Relaxed crystal structures

Sc3Al5O12 (R3), relaxed in HSE06:
{"group": "R3", "cell": {"a": 4.982, "c": 26.479}, "sites": [["Sc", "3a", 0, 0, 0.072], ["Al", "3a", 0, 0, 0.177], ["Sc", "3a", 0, 0, 0.3219], ["Al", "3a", 0, 0, 0.4301], ["Sc", "3a", 0, 0, 0.5703], ["Al", "3a", 0, 0, 0.6789], ["Al", "3a", 0, 0, 0.827], ["Al", "3a", 0, 0, 0.9282], ["O", "9b", 0.6802, -0.0107, 0.1309], ["O", "9b", 0.2758, -0.0407, 0.38], ["O", "9b", 0.6814, -0.0453, 0.6293], ["O", "9b", 0.2689, -0.0427, 0.8778]]}

Ga3Al5O12 (R-3), no spin, relaxed in HSE06:
{"group": "R-3", "cell": {"a": 4.837, "c": 52.747}, "sites": [["Ga", "6c", 0, 0, 0.0377], ["Al", "6c", 0, 0, 0.0896], ["Al", "6c", 0, 0, 0.1619], ["Al", "6c", 0, 0, 0.2121], ["Ga", "6c", 0, 0, 0.2843], ["Ga", "6c", 0, 0, 0.3384], ["Al", "6c", 0, 0, 0.4143], ["Al", "6c", 0, 0, 0.4641], ["O", "18f", 0.2999, -0.0102, 0.065], ["O", "18f", 0.6948, -0.0001, 0.187], ["O", "18f", 0.3035, -0.0005, 0.3117], ["O", "18f", 0.694, -0.0002, 0.439]]}

Ga3Al5O12 (P1), relaxed in HSE06:
{"group": "P1", "cell": {"a": 6.157, "b": 5.888, "c": 5.696, "alpha": 90, "beta": 103.83, "gamma": 76.17}, "sites": [["Al", "1a", 0.1816, 0.9546, 0.796], ["Ga", "1a", 0.1804, 0.4551, 0.7953], ["Ga", "1a", 0.8173, 0.0455, 0.2027], ["Ga", "1a", 0.8175, 0.5459, 0.2027], ["Al", "1a", 0.6804, 0.8309, 0.6812], ["Al", "1a", 0.6811, 0.3288, 0.6809], ["Al", "1a", 0.3191, 0.1691, 0.3173], ["Al", "1a", 0.3195, 0.6715, 0.318], ["O", "1a", 0.322, 0.9194, 0.1084], ["O", "1a", 0.3292, 0.418, 0.1167], ["O", "1a", 0.6694, 0.0829, 0.8824], ["O", "1a", 0.6749, 0.5811, 0.8813], ["O", "1a", 0.3461, 0.913, 0.568], ["O", "1a", 0.3506, 0.4128, 0.5611], ["O", "1a", 0.6478, 0.0861, 0.4373], ["O", "1a", 0.6498, 0.5895, 0.4383], ["O", "1a", 0.0018, 0.2497, 0.2606], ["O", "1a", 0.0022, 0.7494, 0.2603], ["O", "1a", 0.003, 0.241, 0.7418], ["O", "1a", 0.003, 0.7577, 0.7424]]}

Ga3Al5O12 (P1), relaxed in HSE06:
{"group": "P1", "cell": {"a": 6.157, "b": 5.888, "c": 6.411, "alpha": 62.67, "beta": 95.88, "gamma": 76.17}, "sites": [["Al", "1a", 0.1816, 0.5566, 0.796], ["Ga", "1a", 0.1801, 0.0575, 0.796], ["Ga", "1a", 0.8179, 0.9432, 0.2043], ["Ga", "1a", 0.8169, 0.4453, 0.202], ["Al", "1a", 0.6793, 0.4901, 0.6818], ["Al", "1a", 0.6819, 0.9885, 0.681], ["Al", "1a", 0.3188, 0.0132, 0.3176], ["Al", "1a", 0.3196, 0.5099, 0.3182], ["O", "1a", 0.3229, 0.3657, 0.1074], ["O", "1a", 0.3281, 0.8591, 0.1184], ["O", "1a", 0.669, 0.6427, 0.8822], ["O", "1a", 0.6754, 0.1394, 0.8823], ["O", "1a", 0.3469, 0.6277, 0.57], ["O", "1a", 0.3498, 0.1332, 0.5601], ["O", "1a", 0.6476, 0.8694, 0.4376], ["O", "1a", 0.6499, 0.3685, 0.4387], ["O", "1a", 0.0016, 0.1198, 0.2607], ["O", "1a", 0.0023, 0.6188, 0.2609], ["O", "1a", 0.0035, 0.87, 0.7421], ["O", "1a", 0.0024, 0.3866, 0.7427]]}

Ga5Al3O12 (P1), relaxed in HSE06:
{"group": "P1", "cell": {"a": 6.218, "b": 5.958, "c": 5.743, "alpha": 90.01, "beta": 103.79, "gamma": 76.14}, "sites": [["Ga", "1a", 0.1816, 0.9546, 0.796], ["Ga", "1a", 0.1839, 0.4499, 0.7949], ["Ga", "1a", 0.8196, 0.0451, 0.2039], ["Ga", "1a", 0.8193, 0.541, 0.2035], ["Ga", "1a", 0.6799, 0.8276, 0.6845], ["Al", "1a", 0.6783, 0.3285, 0.6771], ["Al", "1a", 0.3192, 0.169, 0.3158], ["Al", "1a", 0.3174, 0.6677, 0.3147], ["O", "1a", 0.3272, 0.9165, 0.1158], ["O", "1a", 0.3226, 0.4169, 0.1155], ["O", "1a", 0.6696, 0.0892, 0.8853], ["O", "1a", 0.6692, 0.5718, 0.8852], ["O", "1a", 0.3431, 0.9124, 0.5559], ["O", "1a", 0.349, 0.4103, 0.5593], ["O", "1a", 0.6467, 0.0935, 0.4325], ["O", "1a", 0.6458, 0.5792, 0.4319], ["O", "1a", 0.0035, 0.2471, 0.2595], ["O", "1a", -0.0014, 0.7482, 0.2552], ["O", "1a", -0.003, 0.2491, 0.7386], ["O", "1a", 0.0053, 0.7462, 0.7395]]}
